Relaxed structures from a DFT study of these cases:
- the sublimation W2Br8S2(s) → W2Br8S2(g); molecular crystal, 2 formula units per primitive cell
- the sublimation 1/2 W2Br8S2(s) → WBr4S(g); molecular crystal, 2 formula units per primitive cell
- gaseous W2Br8S2 in the saturated vapor over solid W2Br8S2; molecular crystal, 2 formula units per primitive cell
- gaseous WBr4S in the saturated vapor over solid W2Br8S2; molecular crystal, 2 formula units per primitive cell
- gaseous WBr4S, the monomer of W2Br8S2; 2 formula units per primitive cell

They can include metastable forms, forms that only their symmetry keeps from distorting, and reference structures, such as a clean host or a free molecule. Many lattices were held, and may come from another functional.

The crystal (W2Br8S2), relaxed in rev-vdW-DF2 with the lattice free:
{"group": "P2_1/c", "cell": {"a": 9.642, "b": 5.96, "c": 12.733, "beta": 109.08}, "sites": [["Br", "4e", 0.0067, 0.2459, 0.4219], ["Br", "4e", 0.1938, 0.2364, 0.7049], ["Br", "4e", 0.2073, 0.718, 0.8922], ["Br", "4e", 0.3945, 0.721, 0.1722], ["S", "4e", 0.3887, 0.2202, 0.0165], ["W", "4e", 0.236, 0.0556, 0.5444]]}

A free molecule (8 Br, 2 S and 2 W atoms), relaxed in rev-vdW-DF2:
12
pbc="F F F"
S 2.847 2.932 0.649
S -2.847 -2.932 -0.649
Br 0.971 2.93 -2.396
Br 2.65 0.097 -1.462
Br -0.693 2.887 0.595
Br -2.65 -0.097 1.462
Br -0.971 -2.93 2.396
Br 0.693 -2.887 -0.595
Br 0.983 0.049 1.53
Br -0.983 -0.049 -1.53
W 1.335 1.786 -0.253
W -1.335 -1.786 0.253

A free molecule (4 Br, 1 S and 1 W atoms), relaxed in rev-vdW-DF2:
6
pbc="F F F"
S 1.412 0.446 -1.559
Br -1.384 -1.753 -0.995
Br 1.116 -1.771 1.263
Br -1.839 1.543 -0.465
Br 0.661 1.524 1.794
W 0.033 0.011 -0.037
